Relaxed surfaces of ScHf2N3 (P-3m1)

Miller indices refer to the conventional cell with roughly a = 3.2 Å, c = 7.8 Å. A slab's termination, or an adsorbate's site, needn't be the most stable one. Unless it was free, the lattice is the bulk crystal's, which may come from another functional.

A (0001) slab (4 Hf, 6 N and 2 Sc atoms), relaxed in RPBE:
12
Lattice="3.2252 0 0 0 5.5862 0 0 0 22.9119" pbc="T T F"
Sc 0 5.421 7.716
N 1.613 0.827 8.809
N 0 3.811 8.965
Hf 0 1.883 10.015
Hf 1.613 4.627 10.186
N 1.613 2.75 11.435
N 0 0.044 11.477
Hf 0 3.753 12.726
Hf 1.613 0.91 12.897
N 1.613 4.568 13.947
N 0 1.966 14.103
Sc 1.613 2.958 15.196

A (0001) slab with H added as an adsorbate (1 H, 8 Hf, 12 N and 4 Sc atoms), relaxed in RPBE with the first 14 atoms held:
25
Lattice="3.2252 5.5862 0 -3.2252 5.5862 0 0 0 22.9119" pbc="T T F"
Sc 0 5.421 6.466
Sc 0 11.007 6.466
N -1.613 6.414 7.559
N 1.613 6.414 7.559
N 0 3.811 7.715
N 0 9.397 7.715
Hf 0 1.883 8.765
Hf 0 7.469 8.765
Hf -1.613 4.627 8.936
Hf 1.613 4.627 8.936
N 0 0.044 10.227
N 0 5.63 10.227
N -1.613 8.336 10.185
N 1.613 8.336 10.185
Hf 0 3.755 11.457
Hf 0 9.334 11.503
Hf -1.604 6.494 11.648
Hf 1.604 6.494 11.648
N -1.603 4.568 12.697
N 1.603 4.568 12.697
N 0 1.95 12.812
N 0 7.552 12.885
Sc -1.531 2.95 13.948
Sc 1.531 2.95 13.948
H 0 3.137 15.358

A (0001) slab with H added as an adsorbate (1 H, 8 Hf, 12 N and 4 Sc atoms), relaxed in RPBE with the first 14 atoms held:
25
Lattice="3.2252 5.5862 0 -3.2252 5.5862 0 0 0 22.9119" pbc="T T F"
Sc 0 5.421 6.466
Sc 0 11.007 6.466
N -1.613 6.414 7.559
N 1.613 6.414 7.559
N 0 3.811 7.715
N 0 9.397 7.715
Hf 0 1.883 8.765
Hf 0 7.469 8.765
Hf -1.613 4.627 8.936
Hf 1.613 4.627 8.936
N 0 0.044 10.227
N 0 5.63 10.227
N -1.613 8.336 10.185
N 1.613 8.336 10.185
Hf 0.001 3.755 11.474
Hf -0.001 9.341 11.474
Hf -1.613 6.492 11.639
Hf 1.613 6.489 11.65
N -1.613 4.563 12.722
N 1.613 4.575 12.677
N -0.016 1.961 12.871
N 0.016 7.547 12.871
Sc -1.613 2.929 13.916
Sc 1.613 2.931 13.929
H 1.613 3.128 15.858
